Relaxed point defects in MnCr (Pm-3m)

Each is one defect in a periodic cell, named by the atoms that it adds and removes. Nearby atoms may have rearranged, and its site needn't be the most stable one. Unless it was free, the lattice is the bulk crystal's, which may come from another functional.

One Cr vacancy (Cr31Mn32, net moment 23 μB), relaxed in r2SCAN:
63
Lattice="6.0879 -6.0879 -6.0879 6.0879 6.0879 -6.0879 6.0879 6.0879 6.0879" pbc="T T T"
Mn 9.131 -0.003 -9.129
Cr 7.61 -1.531 -7.6
Cr 7.61 1.522 -7.61
Cr 10.663 1.522 -7.619
Mn 9.135 0.001 -6.091
Mn 9.135 3.043 -6.091
Mn 12.173 3.047 -6.087
Mn 6.145 -3.102 -6.03
Cr 4.575 -1.531 -4.566
Cr 7.61 -1.473 -4.566
Cr 4.566 1.522 -4.566
Cr 7.61 1.522 -4.566
Cr 10.654 1.522 -4.566
Cr 7.61 4.517 -4.566
Cr 4.575 4.575 -4.566
Cr 10.644 4.575 -4.566
Cr 13.698 4.566 -4.566
Mn 6.145 -3.102 -3.102
Mn 6.145 6.145 -3.102
Mn 9.074 6.145 -3.102
Mn 3.043 -3.041 -3.041
Mn 3.047 -0.003 -3.044
Mn 6.085 0.001 -3.041
Mn 9.135 0.001 -3.041
Mn 3.047 3.047 -3.044
Mn 6.085 3.043 -3.041
Mn 9.135 3.043 -3.041
Mn 12.173 3.047 -3.044
Mn 12.176 6.085 -3.041
Cr 1.522 -1.513 -1.513
Cr 4.566 -1.522 -1.522
Cr 7.61 -1.531 -1.531
Cr 4.557 1.522 -1.513
Cr 7.61 1.522 -1.522
Cr 10.663 1.522 -1.513
Cr 4.566 4.566 -1.522
Cr 7.61 4.575 -1.531
Cr 10.654 4.566 -1.522
Cr 7.61 7.61 -1.473
Cr 10.644 7.61 -1.531
Mn 6.088 -0.003 -0.003
Mn 9.131 -0.003 -0.003
Mn 6.088 3.047 -0.003
Mn 9.131 3.047 -0.003
Mn 6.085 6.085 0.001
Mn 9.135 6.085 0.001
Mn 12.173 6.088 -0.003
Mn 9.135 9.135 0.001
Mn 12.173 9.131 -0.003
Mn 0.058 0.058 0.058
Mn 2.986 0.058 0.058
Mn 2.986 2.986 0.058
Cr 4.615 1.522 1.522
Cr 7.61 1.522 1.522
Cr 10.604 1.522 1.522
Cr 4.557 4.557 1.522
Cr 7.61 4.566 1.522
Cr 7.61 7.61 1.522
Mn 2.986 2.986 2.986
Mn 6.088 3.047 3.047
Mn 6.085 6.085 3.043
Cr 7.61 7.61 4.517
Cr 4.566 4.566 4.566

One Mn vacancy (Cr32Mn31, net moment 14.7 μB), relaxed in r2SCAN:
63
Lattice="6.0879 -6.0879 -6.0879 6.0879 6.0879 -6.0879 6.0879 6.0879 6.0879" pbc="T T T"
Mn 9.142 0 -9.142
Cr 7.611 -1.52 -7.611
Cr 7.611 1.52 -7.611
Cr 10.653 1.523 -7.608
Mn 6.088 -3.007 -6.088
Mn 6.088 0 -6.088
Mn 9.132 0 -6.088
Mn 6.088 3.007 -6.088
Mn 12.176 3.044 -6.088
Mn 9.121 3.054 -6.088
Cr 4.584 -4.584 -4.584
Cr 4.565 -1.52 -4.565
Cr 7.611 -1.52 -4.565
Cr 4.565 1.52 -4.565
Cr 7.611 1.52 -4.565
Cr 10.653 1.523 -4.567
Cr 4.584 4.584 -4.584
Cr 7.592 4.584 -4.584
Cr 10.655 4.565 -4.565
Cr 13.696 4.565 -4.565
Mn 6.088 -3.054 -3.054
Mn 6.088 3.054 -3.054
Mn 9.121 6.088 -3.054
Mn 3.044 -3.044 -3.044
Mn 3.033 0 -3.033
Mn 6.088 0 -3.044
Mn 9.142 0 -3.033
Mn 3.044 3.044 -3.044
Mn 9.132 3.044 -3.044
Mn 12.176 3.033 -3.033
Mn 6.088 6.088 -3.007
Mn 12.176 6.088 -3.044
Cr 1.504 -1.504 -1.504
Cr 4.567 -1.523 -1.523
Cr 7.608 -1.523 -1.523
Cr 1.504 1.504 -1.504
Cr 4.567 1.523 -1.523
Cr 7.608 1.523 -1.523
Cr 10.672 1.504 -1.504
Cr 4.565 4.565 -1.52
Cr 7.611 4.565 -1.52
Cr 10.653 4.567 -1.523
Cr 7.611 7.611 -1.52
Cr 10.653 7.608 -1.523
Mn 3.081 0 0
Mn 6.088 0 0
Mn 9.095 0 0
Mn 3.033 3.033 0
Mn 6.088 3.044 0
Mn 9.142 3.033 0
Mn 6.088 6.088 0
Mn 9.132 6.088 0
Mn 9.142 9.142 0
Cr 1.504 1.504 1.504
Cr 4.567 1.523 1.523
Cr 7.608 1.523 1.523
Cr 4.565 4.565 1.52
Cr 7.611 4.565 1.52
Cr 7.611 7.611 1.52
Mn 3.044 3.044 3.044
Mn 6.088 6.088 3.007
Mn 6.088 3.054 3.054
Cr 4.584 4.584 4.584
